Relaxed point defects in CoSi (P213)

Each is one defect in a periodic cell, named by the atoms that it adds and removes. Nearby atoms may have rearranged, and its site needn't be the most stable one. Unless it was free, the lattice is the bulk crystal's, which may come from another functional.

Tl in place of one Co atom (Co35Si36Tl), relaxed in r2SCAN:
72
Lattice="0 -4.383 -8.766 -8.766 0 4.383 -4.383 8.766 0" pbc="T T T"
Co -4.845 2.669 -7.068
Si -2.592 -2.603 -6.987
Si -4.799 -3.941 -6.161
Si -4.783 0.414 -6.155
Co -6.999 -0.424 -6.139
Co -2.636 -0.448 -6.136
Co -7.032 3.936 -6.109
Si -4.842 4.74 -5.931
Co -6.14 -2.628 -4.803
Co -1.76 -2.62 -4.817
Si -3.976 -1.764 -4.807
Si -8.403 -1.548 -4.847
Co -10.485 1.733 -4.83
Co -6.102 1.75 -4.836
Si -8.315 2.592 -4.799
Si -3.948 2.593 -4.798
Tl -8.36 -3.974 -3.976
Si -6.161 -0.385 -3.96
Si -1.802 -0.431 -4.014
Si -10.316 3.921 -4.018
Si -10.543 -0.417 -3.948
Co -8.318 0.493 -3.912
Co -3.93 0.459 -3.94
Si -6.176 3.96 -3.936
Co -3.909 4.811 -3.888
Co -8.276 4.857 -3.94
Co -4.83 6.995 -2.662
Co -9.185 -1.757 -2.632
Co -4.803 -1.711 -2.648
Si -11.363 1.794 -2.604
Si -6.971 1.786 -2.587
Si -2.628 1.808 -2.614
Co -9.189 2.629 -2.615
Co -4.829 2.637 -2.643
Si -6.984 6.168 -2.596
Si -6.882 -2.499 -2.502
Co -2.669 -0.44 -1.77
Si -9.183 0.415 -1.777
Si -4.799 0.433 -1.786
Co -11.395 3.958 -1.753
Si -4.819 4.746 -1.783
Si -9.161 4.804 -1.781
Co -7.021 -0.416 -1.715
Co -7.025 3.932 -1.733
Co -2.638 3.926 -1.718
Co -1.716 1.704 -0.467
Si -3.959 6.729 -0.538
Si -8.338 -1.792 -0.403
Co -10.504 1.744 -0.449
Co -6.12 1.749 -0.443
Si -8.347 2.611 -0.41
Si -3.972 2.601 -0.403
Co -10.486 6.119 -0.413
Co -6.154 6.097 -0.446
Si -8.385 6.97 -0.432
Si -6.165 -0.396 0.427
Co -8.295 0.46 0.412
Si -10.536 3.963 0.414
Si -6.169 3.956 0.416
Si -6.417 8.225 0.422
Co -3.976 0.48 0.458
Co -8.313 4.833 0.453
Co -3.927 4.786 0.48
Co -9.217 2.66 1.733
Co -9.211 7.05 1.744
Si -6.99 1.784 1.795
Co -4.838 2.644 1.753
Si -6.986 6.142 1.799
Si -11.34 6.162 1.768
Si -9.315 0.422 2.349
Si -9.183 4.831 2.577
Co -11.449 8.303 2.673

Tl in place of one Si atom (Co36Si35Tl), relaxed in r2SCAN:
72
Lattice="0 -4.383 -8.766 -8.766 0 4.383 -4.383 8.766 0" pbc="T T T"
Si -2.627 -2.606 -6.982
Co -4.857 2.622 -7.041
Si -4.78 -3.989 -6.179
Si -4.795 0.411 -6.167
Si -4.833 4.745 -6.173
Co -7.028 -0.465 -6.104
Co -2.663 -0.448 -6.106
Co -7.039 3.918 -6.113
Co -6.071 -2.667 -4.963
Co -1.726 -2.651 -4.851
Si -8.404 -1.788 -4.83
Si -3.963 -1.785 -4.805
Co -10.5 1.722 -4.848
Co -6.122 1.745 -4.841
Si -8.354 2.596 -4.784
Si -3.992 2.589 -4.783
Co -8.393 -4.01 -4.007
Si -10.57 -0.402 -3.993
Si -6.123 -0.367 -3.975
Si -1.784 -0.41 -3.971
Si -10.555 3.933 -4.019
Si -6.168 3.978 -3.971
Co -8.306 0.452 -3.927
Co -3.911 0.475 -3.933
Co -8.312 4.837 -3.921
Co -3.93 4.844 -3.937
Co -9.349 -1.689 -2.669
Co -4.684 -1.666 -2.652
Co -4.84 2.657 -2.65
Tl -6.97 -2.586 -2.586
Si -11.368 1.755 -2.609
Si -6.989 1.803 -2.603
Si -2.603 1.786 -2.605
Co -9.233 2.659 -2.65
Si -6.967 6.159 -2.606
Co -4.849 7.022 -2.649
Si -9.189 0.42 -1.785
Si -4.781 0.436 -1.775
Si -4.794 4.793 -1.79
Co -2.639 -0.438 -1.731
Co -7.033 -0.298 -1.665
Co -11.434 3.8 -1.692
Co -7.022 3.921 -1.735
Co -2.656 3.925 -1.742
Si -9.133 4.789 -1.739
Co -10.486 1.724 -0.451
Co -1.76 1.726 -0.47
Co -6.121 6.103 -0.458
Si -8.361 -1.738 -0.372
Co -6.106 1.757 -0.437
Si -8.354 2.605 -0.408
Si -3.971 2.604 -0.416
Si -8.329 6.985 -0.397
Si -3.986 6.968 -0.427
Co -10.428 6.114 -0.302
Si -6.156 -0.397 0.432
Si -10.55 3.962 0.416
Si -6.159 3.972 0.411
Co -3.93 4.84 0.446
Si -6.178 8.339 0.404
Co -8.323 0.477 0.474
Co -3.92 0.456 0.46
Co -8.288 4.825 0.481
Co -9.23 2.652 1.732
Co -4.829 2.665 1.718
Si -6.987 1.79 1.76
Si -11.37 6.157 1.793
Si -6.984 6.156 1.787
Co -9.198 7.033 1.754
Si -9.192 0.401 2.59
Si -9.172 4.791 2.605
Co -11.423 8.294 2.63
